Relaxed structures: YAgS2

One point defect at a time was put into YAgS2: Y vacancy; Ag vacancy; Y interstitial. The perfect cell has 32 atoms. Its lattice was held, and the atoms relaxed.

YAgS2 (Pnma), relaxed in PBEsol:
{"group": "Pnma", "cell": {"a": 13.312, "b": 4.029, "c": 6.511}, "sites": [["Ag", "4c", 0.0632, 0.25, 0.1022], ["S", "4c", 0.04, 0.25, 0.7195], ["S", "4c", 0.2217, 0.25, 0.297], ["Y", "4c", 0.1356, 0.75, 0.5013]]}

YAgS2 (Pnma), relaxed in r2SCAN:
{"group": "Pnma", "cell": {"a": 13.46, "b": 4.059, "c": 6.681}, "sites": [["Ag", "4c", 0.0716, 0.25, 0.0799], ["S", "4c", 0.0367, 0.25, 0.7131], ["S", "4c", 0.2205, 0.25, 0.3012], ["Y", "4c", 0.137, 0.75, 0.511]]}

A neutral Y vacancy in YAgS2 (Pnma), 32-atom cell, relaxed in PBEsol:
31
Lattice="0 4.0292 6.5107 0 -4.0292 6.5107 13.3117 0 0" pbc="T T T"
S 12.818 -0.935 1.765
S 3.199 1.007 2.245
Ag 7.293 1.007 2.423
Y 11.407 1.007 3.118
Y 1.678 -1.001 3.432
Ag 4.968 -0.478 3.55
S 10.216 -1.094 4.387
S 0.277 1.007 4.766
S 6.936 -3.022 5.126
S 6.981 1.007 5.059
S 3.485 -0.797 5.452
S 3.485 2.811 5.452
Ag 12.271 -1.143 5.828
Ag 12.271 3.157 5.828
Ag 3.542 -3.022 6.282
Y 8.321 -1.057 6.344
Y 8.321 3.072 6.344
Y 4.891 1.007 6.819
Ag 0.827 1.007 7.251
S 9.633 1.007 7.63
S 9.512 -3.022 7.72
S 12.818 -1.079 8.276
S 6.524 -0.674 8.378
S 6.524 2.688 8.378
S 2.895 1.007 8.655
Y 11.582 1.007 9.547
Ag 8.209 1.007 9.604
Y 1.678 -1.014 9.943
Ag 4.968 -1.536 10.061
S 10.216 -0.921 10.897
S 0.388 1.007 11.26

A neutral Y vacancy in YAgS2 (Pnma), 32-atom cell, relaxed in r2SCAN:
31
Lattice="0 4.0592 6.6809 0 -4.0592 6.6809 13.46 0 0" pbc="T T T"
S 13.008 -0.967 1.839
S 3.187 1.015 2.43
Ag 7.49 1.015 2.629
Y 11.539 1.015 3.099
Y 1.67 -0.99 3.61
Ag 5.047 -0.562 3.665
S 10.326 -1.092 4.449
S 0.203 1.015 4.876
S 7.039 -3.044 5.169
S 7.016 1.015 5.23
S 3.539 -0.824 5.626
S 3.539 2.853 5.626
Ag 12.181 -1.275 6.166
Ag 12.181 3.304 6.166
Y 8.408 -1.067 6.445
Y 8.408 3.096 6.445
Ag 3.539 -3.044 6.623
Ag 1.414 1.015 7.05
Y 4.937 1.015 7.068
S 9.642 -3.044 7.846
S 9.727 1.015 7.776
S 13.008 -1.063 8.52
S 6.574 -0.764 8.495
S 6.574 2.794 8.495
S 2.959 1.015 8.978
Ag 8.242 1.015 9.739
Y 11.699 1.015 9.739
Ag 5.047 -1.468 10.346
Y 1.67 -1.039 10.291
S 10.326 -0.938 11.13
S 0.316 1.015 11.535

A neutral Ag vacancy in YAgS2 (Pnma), 32-atom cell, relaxed in PBEsol:
31
Lattice="0 4.0292 6.5107 0 -4.0292 6.5107 13.3117 0 0" pbc="T T T"
S 12.777 -0.991 1.802
S 2.882 1.007 1.92
Ag 7.455 1.007 2.57
Y 1.792 -0.994 3.244
Y 11.536 1.007 3.236
Ag 5.791 -1.014 3.914
S 10.42 -1.013 4.612
S 0.525 1.007 4.716
S 7.157 -3.022 5.099
S 7.183 1.007 5.067
S 3.701 -1.012 5.189
S 3.701 3.027 5.189
Ag 12.582 -1.166 5.837
Ag 12.582 3.181 5.837
Y 8.476 -1.01 6.483
Y 4.838 1.007 6.515
Y 8.476 3.024 6.483
Y 4.774 -3.022 6.598
Ag 0.749 1.007 7.216
S 9.586 1.007 7.841
S 9.582 -3.022 7.852
S 6.131 -0.996 7.938
S 6.131 3.01 7.938
S 12.777 -1.024 8.313
S 2.923 1.007 8.412
Ag 7.494 1.007 9.126
Y 11.569 1.007 9.717
Y 1.792 -1.021 9.754
Ag 5.791 -1.001 10.425
S 10.42 -1.001 11.123
S 0.553 1.007 11.199

A neutral Y interstitial in YAgS2 (Pnma), 32-atom cell, relaxed in PBEsol:
33
Lattice="0 4.0292 6.5107 0 -4.0292 6.5107 13.3117 0 0" pbc="T T T"
S 6.137 -0.723 1.307
S 12.923 -1.18 1.99
S 2.724 0.559 1.954
Ag 7.765 1.185 2.608
Y 11.605 0.943 3.191
Ag 6.417 -1.102 3.668
Y 1.752 -1.254 3.825
S 10.351 -1.052 4.507
S 0.576 1.1 4.76
S 4.202 -0.745 4.853
S 7.323 1.082 5.077
S 3.738 3.105 5.083
S 7.074 -2.988 5.176
Ag 12.331 -0.684 5.893
Y 8.489 -0.994 6.446
Ag 11.756 2.2 6.426
Y 8.49 3.093 6.514
Y 4.574 -2.786 6.596
Ag 2.422 -0.194 6.573
Y 5.082 1.172 6.597
Y 1.613 2.753 6.688
Ag 1.088 -2.38 6.792
S 9.754 -2.967 7.734
S 9.67 1.003 7.817
S 6.154 -0.953 7.941
S 12.695 -1.063 8.323
S 3.051 1.195 8.489
Y 1.835 -1.103 9.491
Ag 7.967 0.627 9.456
Y 11.549 0.882 9.81
Ag 5.909 -1.086 10.424
S 10.334 -1.139 11.08
S 0.49 0.47 11.26

A neutral Y interstitial in YAgS2 (Pnma), 32-atom cell, relaxed in r2SCAN:
33
Lattice="0 4.0592 6.6809 0 -4.0592 6.6809 13.46 0 0" pbc="T T T"
S 2.816 0.734 1.833
S 13.096 -1.109 2.022
Ag 7.962 0.619 2.943
Y 11.695 1.023 3.239
Ag 6.082 -1.593 3.635
Y 1.797 -1.04 3.896
S 0.563 1.341 4.645
S 10.664 -0.978 4.789
S 4.199 -0.885 5.11
S 3.833 3.121 5.2
S 7.327 -3.01 5.317
S 7.338 1.017 5.295
Ag 12.725 -0.374 6.141
Y 8.687 -0.994 6.634
Y 8.573 3.072 6.632
Y 4.909 -2.934 6.723
Ag 2.225 -0.032 6.721
Ag 11.79 2.416 6.685
Y 5.038 1.106 6.806
Y 1.619 2.817 6.77
Ag 1.026 -2.331 6.993
S 9.778 -3.056 8.009
S 6.264 3.203 8.031
S 6.279 -0.976 8.124
S 9.732 1.061 8.106
S 12.772 -0.972 8.607
S 3.086 1.34 8.748
Y 1.858 -0.951 9.683
Ag 7.967 0.356 9.703
Y 11.673 0.966 10.079
Ag 5.846 -1.537 10.487
S 10.465 -1.083 11.381
S 0.582 0.677 11.492
